Relaxed structures: amorphous Zr47Al29Ta24 oxide

A learned potential made each cell by melting and quenching, and DFT then relaxed it at 0 K.

A cell of the glass, with its volume free (Al10O67Ta8Zr16), relaxed in r2SCAN+rVV10:
101
Lattice="10.7005 0 0 0 10.7005 0 0 0 10.7005" pbc="T T T"
O 9.513 0.426 0.207
O 3.84 1.219 0.309
Zr 3.171 9.745 0.331
Ta 5.304 6.441 0.37
Al 2.19 2.103 0.568
O 0.382 2.519 0.813
O 8.451 3.415 0.813
O 6.715 1.229 0.948
Al 10.065 4.01 0.866
O 9.105 7.592 1.176
Al 0.029 8.307 1.216
O 1.8 8.443 1.213
O 4.172 7.693 1.397
O 1.733 0.508 1.453
O 5.27 5.031 1.598
Ta 10.39 0.879 1.787
O 6.546 7.666 1.807
O 2.72 2.883 2.071
O 0.241 4.816 2.106
O 10.366 9.734 2.328
O 4.032 10.131 2.258
Al 8.127 7.326 2.58
O 8.904 1.419 2.85
Ta 6.839 1.495 2.847
Zr 2.404 7.217 2.828
O 8.248 5.639 2.851
O 0.321 7.423 2.861
Ta 5.326 8.757 2.882
O 2.865 5.302 2.969
O 4.939 1.809 3.055
Zr 4.554 3.947 3.142
O 6.589 10.269 3.096
Zr 2.823 0.948 3.24
O 6.831 3.388 3.263
Zr 1.255 3.872 3.442
O 0.675 1.749 3.522
O 3.792 8.187 3.95
O 8.697 8.376 3.867
O 1.56 9.933 4.133
Ta 10.68 8.776 4.248
Ta 8.005 4.553 4.318
O 9.667 3.672 4.424
O 2.975 2.811 4.455
O 6.155 8.317 4.496
O 5.313 5.069 4.584
O 7.46 1.211 4.842
O 1.641 7.626 4.876
O 3.668 0.33 5.127
Zr 9.743 1.658 5.13
Zr 7.484 9.738 5.076
O 9.677 10.29 5.091
O 1.467 4.975 5.206
O 7.789 6.055 5.432
Zr 2.989 9.127 5.74
Al 3.71 1.96 5.793
O 5.205 2.763 5.948
O 10.172 7.525 5.92
O 7.407 3.712 6.128
Al 5.774 4.482 6.142
Al 0.918 6.457 6.117
O 0.568 2.357 6.325
Al 8.562 7.092 6.532
O 6.138 10.528 6.568
Al 1.554 3.925 6.655
O 7.67 8.553 6.794
Zr 6.733 1.749 6.916
O 8.766 1.506 6.987
O 4.422 8.339 7.039
O 2.009 10.286 7.101
O 2.811 2.608 7.156
O 0.105 5 7.165
O 1.832 7.503 7.303
O 5.125 5.085 7.63
O 2.586 5 7.778
O 8.73 6.212 8.082
Zr 1.411 1.356 8.178
Zr 6.151 9.168 8.231
O 4.985 1.908 8.349
Zr 3.666 6.796 8.265
O 10.467 10.654 8.316
Ta 9.544 4.389 8.463
Zr 1.141 8.996 8.628
O 10.454 2.673 8.798
Zr 3.965 3.733 8.788
O 7.073 0.654 8.881
O 7.904 3.438 8.859
Zr 9.054 1.11 9.071
O 5.417 7.456 9.323
O 7.728 8.781 9.433
O 2.827 8.267 9.511
O 2.322 2.702 9.603
O 1.904 10.659 9.666
O 5.003 10.042 9.832
Zr 8.674 7.227 9.95
O 3.941 5.525 10.03
O 10.584 8.162 10.008
Ta 5.515 1.23 10.143
O 10.024 5.115 10.102
O 5.592 3.272 10.283
Al 7.195 3.982 10.491
O 7.128 5.784 10.503

A cell of the glass, with its volume free (Al10O67Ta8Zr16), relaxed in r2SCAN+rVV10:
101
Lattice="10.623 0 0 0 10.623 0 0 0 10.623" pbc="T T T"
O 7.691 1.496 0.067
O 3.356 4.662 0.211
Zr 4.005 9.072 0.324
O 7.909 7.29 0.679
Al 9.627 8.109 0.704
O 6.243 9.201 0.747
O 0.722 4.013 0.849
Ta 6.194 0.623 0.947
O 8.403 4.15 0.904
Zr 1.547 6.011 0.922
O 5.513 2.562 1.031
O 5.791 5.292 0.963
O 10.483 1.352 1.141
O 10.085 6.258 1.078
Al 6.159 7.311 1.407
O 2.208 9.622 1.36
Zr 2.642 0.953 1.525
O 4.436 0.168 1.743
O 4.447 7.682 1.969
Zr 4.385 4.118 2.188
O 10.06 8.871 2.256
O 2.57 2.763 2.448
Zr 0.47 2.859 2.436
Zr 8.544 5.668 2.368
O 1.639 7.397 2.448
O 2.706 5.288 2.479
O 7.084 0.091 2.553
Al 1.279 9.132 2.855
O 7.051 7.07 2.971
O 10.041 4.407 3.16
O 1.289 0.537 3.331
Ta 3.263 6.917 3.49
O 4.811 5.655 3.577
O 5.273 3.09 3.794
O 7.42 4.732 3.911
Al 9.559 8.355 3.856
O 9.544 6.622 4.032
O 2.929 8.855 3.979
O 7.585 1.662 4.418
Ta 6.863 10.379 4.411
O 0.459 8.873 4.514
O 4.915 0.336 4.624
O 0.543 2.931 4.637
O 5.806 8.713 4.642
O 1.96 6.12 4.78
Zr 6.229 6.604 4.794
O 8.414 9.279 4.783
Al 4.541 2.012 4.937
Zr 0.181 5.12 5.035
Ta 1.162 1.166 5.145
Ta 7.117 3.304 5.102
O 2.889 2.186 5.369
O 4.232 7.083 5.513
Zr 4.009 9.245 5.648
O 10.12 0.638 5.852
Al 0.949 8.904 6.15
O 2.046 10.327 6.188
O 5.688 2.469 6.251
O 8.663 3.284 6.268
O 7.393 7.446 6.336
O 6.644 5.028 6.351
O 7.026 10.603 6.356
O 3.92 4.469 6.522
Al 2.906 6.014 6.464
O 9.649 5.79 6.634
O 1.43 4.704 6.665
Al 2.526 3.313 6.808
O 2.15 7.795 6.75
O 1.202 2.052 7.188
Zr 8.374 9.154 7.164
O 4.331 10.513 7.284
Zr 9.736 1.982 7.371
O 10.366 8.72 7.378
Ta 8.036 5.928 7.459
Al 5.059 3.54 7.625
O 3.603 2.49 8.028
Zr 6.054 0.596 8.088
O 8.611 0.588 8.266
O 3.307 6.29 8.262
Zr 2.544 0.709 8.465
O 6.832 9.385 8.541
O 6.308 2.543 8.667
O 8.268 7.431 8.655
O 5.499 4.769 8.886
Zr 1.571 7.707 8.858
O 8.153 4.753 8.987
O 0.474 0.333 9.103
O 2.849 9.354 9.185
O 9.842 2.661 9.335
O 0.817 5.749 9.448
Ta 4.305 5.912 9.818
O 5.142 0.218 9.921
Al 7.271 8.41 9.953
Zr 9.95 4.573 10.089
O 5.517 7.42 10.107
Ta 9.619 0.697 10.164
O 2.63 1.39 10.293
O 0.428 8.158 10.33
Zr 6.768 3.641 10.365
O 2.904 7.238 10.548
O 8.817 9.563 10.453

A cell of the glass, with its volume free (Al9O68Ta9Zr16), relaxed in r2SCAN+rVV10:
102
Lattice="10.854 0 0 0 10.854 0 0 0 10.854" pbc="T T T"
O 9.695 0.971 0.127
O 6.984 3.03 0.183
O 9.887 3.853 0.184
O 10.732 8.659 0.314
O 7.549 5.994 0.356
Zr 3.775 0.675 0.846
Ta 9.293 10.111 0.882
O 2.625 7.674 0.981
O 4.894 9.775 0.968
O 7.971 8.524 1.12
Ta 0.855 7.25 1.449
O 7.649 0.131 1.528
O 9.971 6.155 1.639
O 0.384 2.564 1.749
Zr 7.309 2.111 1.985
O 5.391 1.345 2.127
Ta 10.484 4.311 2.129
O 1.389 5.379 2.178
O 3.016 1.96 2.292
O 8.467 4.076 2.336
Zr 7.853 6.302 2.338
Zr 6.398 9.452 2.337
O 2.492 10.344 2.306
O 10.435 10.618 2.29
O 6.086 7.343 2.519
Zr 1.225 0.982 2.941
O 3.929 4.37 3.139
O 0.803 8.073 3.131
O 8.807 7.677 3.373
Ta 4.466 2.601 3.528
O 6.359 3.08 3.535
Al 2.655 5.456 3.45
O 8.54 1.693 3.717
O 4.696 9.19 3.723
O 3.312 7.057 3.759
Al 5.009 7.433 3.871
O 10.31 4.18 3.985
Zr 2.65 9.146 3.979
O 7.338 9.961 4.023
O 7.328 5.474 4.231
O 1.654 2.39 4.376
Zr 8.276 3.648 4.562
O 1.39 10.663 4.625
O 4.357 1.288 4.865
Zr 9.851 7.947 4.896
O 1.822 5.221 4.955
Zr 8.119 0.379 5.269
O 5.866 7.372 5.384
O 9.776 9.919 5.548
Zr 0.989 3.534 5.693
O 4.642 3.634 5.695
O 10.585 6.245 5.728
O 1.178 8.307 5.711
O 9.966 2.633 5.937
Al 7.098 6.088 5.913
O 7.327 2.323 6.034
Al 0.61 10.01 6.038
Al 1.572 6.568 6.176
O 3.504 9.586 6.186
O 8.421 7.257 6.268
O 6.252 10.772 6.274
O 8.376 4.693 6.416
Zr 5.24 1.739 6.633
O 3.309 6.389 6.616
Zr 5.491 8.929 6.653
O 2.332 3.398 7.19
Ta 4.271 4.875 7.158
O 5.935 5.641 7.206
O 8.61 0.693 7.448
Ta 8.907 2.667 7.531
Ta 9.648 6.118 7.494
O 1.113 10.534 7.574
O 0.895 5.863 7.717
O 3.573 1.026 7.792
Ta 2.891 10.064 8.026
O 6.989 8.94 8.088
O 4.963 3.155 8.224
O 4.394 8.766 8.335
O 9.738 4.397 8.433
O 10.063 7.791 8.378
Al 7.588 10.579 8.538
O 10.355 2.067 8.705
O 7.455 3.215 8.677
O 8.096 6.213 8.795
O 6.286 0.84 8.864
O 3.373 4.97 8.987
Zr 3.01 2.704 9.072
O 2.042 8.527 9.082
Al 1.643 5.341 9.227
Al 6.03 2.402 9.595
Al 0.454 8.024 9.553
O 1.367 3.739 9.858
Zr 7.522 7.856 9.899
O 8.485 9.817 9.878
O 3.398 10.426 9.952
Zr 8.243 4.538 10.061
O 0.842 6.449 10.326
O 5.663 7.613 10.302
Zr 3.927 8.498 10.432
O 1.845 1.401 10.517
O 4.447 2.195 10.478
Ta 0.15 2.259 10.468

A cell of the glass, with its volume free (Al10O67Ta8Zr16), relaxed in r2SCAN+rVV10:
101
Lattice="10.6483 0 0 0 10.6483 0 0 0 10.6483" pbc="T T T"
O 6.143 0.866 0.028
O 9.369 3.552 0.019
O 0.523 1.228 0.6
O 0.306 7.101 0.634
O 6.221 6.847 0.658
O 6.796 4.096 0.887
Zr 2.916 3.996 0.977
Zr 4.436 7.998 1.031
Ta 10.388 4.61 1.417
O 7.129 9.62 1.359
Zr 1.302 8.917 1.491
O 4.464 10.399 1.468
O 4.456 4.995 1.656
O 7.777 1.943 1.827
Zr 7.55 7.57 1.822
O 9.063 5.843 1.879
O 10.001 9.463 1.867
O 4.972 2.143 2.097
O 2.709 7.587 2.073
Ta 6.415 0.562 2.212
O 2.384 2.421 2.162
O 1.479 5.072 2.24
Al 0.805 1.528 2.324
O 1.981 0.031 2.541
O 10.328 3.04 2.509
O 5.645 8.142 2.735
Zr 6.232 4.012 2.831
Ta 3.638 0.987 2.942
O 6.893 5.997 3.226
O 8.009 0.015 3.491
O 10.451 0.84 3.699
O 8.632 7.869 3.712
O 0.895 8.525 3.681
Ta 9.573 9.578 3.678
O 5.272 10.605 3.69
Zr 8.721 2.066 3.77
O 8.214 4.023 3.865
Zr 1.834 6.311 3.882
O 6.591 2.095 3.997
O 10.479 5.788 4.267
Ta 8.611 5.876 4.261
O 4.993 4.089 4.433
O 3.82 6.884 4.402
O 3.622 1.767 4.619
Zr 5.272 8.609 4.662
Al 1.876 8.908 5.135
O 2.437 4.86 5.18
Al 5.288 2.431 5.258
O 3.561 9.477 5.264
O 6.985 9.262 5.62
O 9.651 9.785 5.629
Zr 4.476 5.557 5.775
O 1.519 7.36 5.837
O 1.444 10.408 5.83
O 9.011 2 5.879
O 7.994 5.975 5.979
O 5.508 7.3 6.304
O 6.345 3.296 6.472
Al 2.221 3.753 6.532
Zr 10.639 0.852 6.62
O 4.964 1.189 6.597
O 1.668 2.124 6.629
Zr 3.167 0.347 6.908
O 3.912 3.73 7.008
Ta 8.233 9.222 7.01
Al 7.897 2.785 7.07
Al 1.802 6.558 7.357
O 3.53 6.365 7.495
O 1.194 4.863 7.555
O 8.755 4.202 7.694
O 8.914 7.607 7.706
Al 8.094 5.922 7.798
O 3.4 9.155 7.937
O 9.498 10.387 7.968
Zr 5.141 2.573 8.219
Zr 4.963 7.709 8.31
O 1.364 0.125 8.38
O 7.313 1.757 8.378
O 6.993 9.511 8.372
O 10.34 2.1 8.494
O 6.505 6.287 8.602
O 1.094 7.641 8.567
Zr 10.466 4.078 8.88
O 3.962 0.994 8.955
Al 1.953 9.191 9.031
O 6.452 3.785 9.182
O 9.462 5.845 9.303
Ta 10.403 0.567 9.709
Ta 10.034 7.597 9.757
O 3.987 3.731 9.943
O 4.109 6.781 9.995
O 5.362 9.095 10.045
O 0.347 9.374 10.124
Al 7.213 9.829 10.163
O 8.629 0.439 10.288
Zr 5.527 5.177 10.299
Al 4.467 10.636 10.315
Zr 7.578 2.485 10.376
O 8.405 8.279 10.419
O 1.076 4.377 10.548
O 2.82 9.335 10.616
